Relaxed structures from a DFT study of Cl on O's site in amorphous In-Ga-Zn oxide (In:Ga:Zn = 1:2:1)

They can include metastable forms and reference structures, such as a clean host or a free molecule. Learned potentials proposed many of the starting structures, and made any amorphous part.

A periodic cell (Ga36In18O99Zn18), relaxed in r2SCAN:
171
Lattice="12.8631 0 0 0 12.8631 0 0 0 12.8631" pbc="T T T"
Zn 0.49 2.271 0.076
O 5.218 12.371 0.149
In 4.099 1.258 0.167
O 9.85 5.055 0.381
Ga 1.892 5.957 0.36
In 3.095 9.655 0.439
O 7.117 9.85 0.444
O 12.466 9.822 0.443
O 12.174 3.699 0.499
O 3.574 5.155 0.53
O 6.754 5.021 0.57
O 11.983 7.157 0.573
O 2.009 7.811 0.587
O 2.28 2.279 0.747
O 8.306 7.364 0.734
Ga 10.116 3.164 0.907
O 4.824 2.827 1.336
Ga 6.633 3.244 1.278
In 6.269 8.232 1.34
Ga 0.387 8.409 1.281
O 0.077 12.647 1.475
O 8.371 2.654 1.594
Ga 3.039 3.718 1.664
O 1.405 4.881 1.833
In 10.243 6.852 1.751
Ga 4.965 11.625 1.807
O 9.831 11.902 1.79
O 4.693 9.763 1.939
O 3.431 12.807 1.975
O 1.934 10.347 2.076
Ga 1.688 12.13 2.328
Ga 12.516 4.173 2.358
O 11.003 2.839 2.467
Ga 11.483 12.302 2.575
O 10.304 8.67 2.835
O 6.204 12.243 2.936
O 11.502 5.62 3.116
O 6.079 7.24 3.102
O 0.372 8.282 3.082
In 8.199 11.682 3.197
O 6.611 3.723 3.315
O 8.896 6.296 3.267
Zn 3.044 1.335 3.485
Zn 8.41 2.435 3.518
O 3.236 3.312 3.503
Zn 7.052 5.625 3.542
Zn 2.012 9.273 3.738
O 1.483 0.292 3.802
Zn 8.684 8.271 3.805
Ga 11.747 9.224 3.78
O 7.31 9.711 3.782
O 0.152 3.323 3.939
O 12.021 11.036 3.855
O 11.138 0.561 4.006
In 5.231 8.982 4.126
O 8.222 0.68 4.223
O 3.387 8.021 4.162
Ga 11.409 2.397 4.32
Ga 9.912 5.216 4.42
Zn 12.68 6.535 4.571
In 5.079 3.335 4.657
O 9.748 3.35 4.701
Zn 1.782 4.012 4.7
Zn 5.342 12.326 4.678
O 4.418 1.192 4.911
O 4.249 10.737 4.9
O 9.4 10.971 4.874
O 1.529 5.868 5.152
Zn 0.746 12.183 5.202
O 1.582 10.321 5.331
Ga 10.694 12.156 5.335
O 8.078 5.217 5.383
Ga 3.119 6.732 5.399
O 12.119 8.327 5.357
O 4.402 5.362 5.469
O 11.043 5.773 5.773
O 8.96 8.214 5.82
In 7.811 10.019 5.921
O 6.209 8.361 6.027
O 6.734 11.92 6.008
Ga 7.964 0.575 6.067
O 11.846 2.204 6.181
O 2.129 2.68 6.192
O 7.229 2.322 6.278
Zn 8.625 3.631 6.449
Ga 3.079 10.879 6.407
Ga 3.422 1.386 6.527
O 12.163 12.166 6.526
O 9.739 0.336 6.641
In 7.569 6.765 6.595
Zn 10.697 7.879 6.622
Zn 0.283 9.654 6.572
O 2.332 12.659 6.613
O 4.734 3.065 6.761
Ga 0.55 2.689 7.064
O 3.407 7.662 7.076
Ga 4.659 4.877 7.251
Ga 11.41 0.897 7.454
Ga 11.18 5.005 7.466
O 6.311 5.466 7.723
O 11.698 9.328 7.73
O 4.499 10.7 7.668
Ga 6.075 1.999 7.75
O 12.844 4.273 7.758
In 5.165 8.76 7.76
O 4.599 0.721 7.886
O 1.675 10.443 7.925
Ga 6.087 11.78 7.946
O 7.254 0.447 8.009
O 9.721 4.001 7.984
O 7.222 10.164 7.974
O 0.396 1.232 8.21
Ga 1.137 12.344 8.18
O 10.988 6.695 8.264
O 8.264 7.082 8.512
O 3.558 5.292 8.657
Ga 2.776 6.979 8.691
O 1.026 6.609 8.865
Zn 8.894 0.363 9.034
Zn 12.467 7.82 8.97
O 10.65 1.34 9.122
O 9.659 11.452 9.105
Ga 11.327 10.457 9.158
O 5.729 2.931 9.271
Ga 8.481 10.052 9.338
O 12.567 11.832 9.376
O 5.54 7.709 9.487
Ga 9.705 7.185 9.629
O 2.418 12.475 9.591
Ga 4.188 0.171 9.689
In 0.769 4.694 9.695
In 6.828 6.039 9.679
O 9.978 9.037 9.736
O 2.132 3.18 9.807
O 5.665 11.986 9.842
Zn 3.963 3.69 9.916
In 9.888 3.21 10.002
O 3.012 8.328 9.997
In 1.838 10.146 10.009
O 8.199 1.855 10.224
O 12.682 9.318 10.257
Zn 1.83 1.417 10.436
O 11.682 4.147 10.397
Zn 11.695 0.453 10.465
Ga 6.785 3.176 10.739
O 7.395 9.721 10.734
O 8.136 4.522 10.783
O 5.407 4.766 10.938
Ga 4.659 8.322 10.947
O 3.858 1.451 10.978
O 10.959 6.903 10.964
O 8.182 7.073 11.118
O 0.395 0.899 11.61
O 1.012 5.553 11.685
In 6.307 11.187 11.742
In 11.441 8.722 11.849
O 4.512 9.906 11.773
O 11.091 12.011 11.818
O 1.953 10.838 11.954
Ga 8.324 1.339 12.075
In 11.793 5.36 12.103
O 9.948 2.216 12.188
Ga 8.181 8.736 12.168
O 8.181 12.387 12.216
O 6.72 2.283 12.375
Ga 8.271 5.726 12.472
O 5.224 7.342 12.469
O 9.733 9.649 12.515
In 0.162 11.698 12.455
Ga 5.159 5.499 12.6
Ga 9.669 11.46 12.825
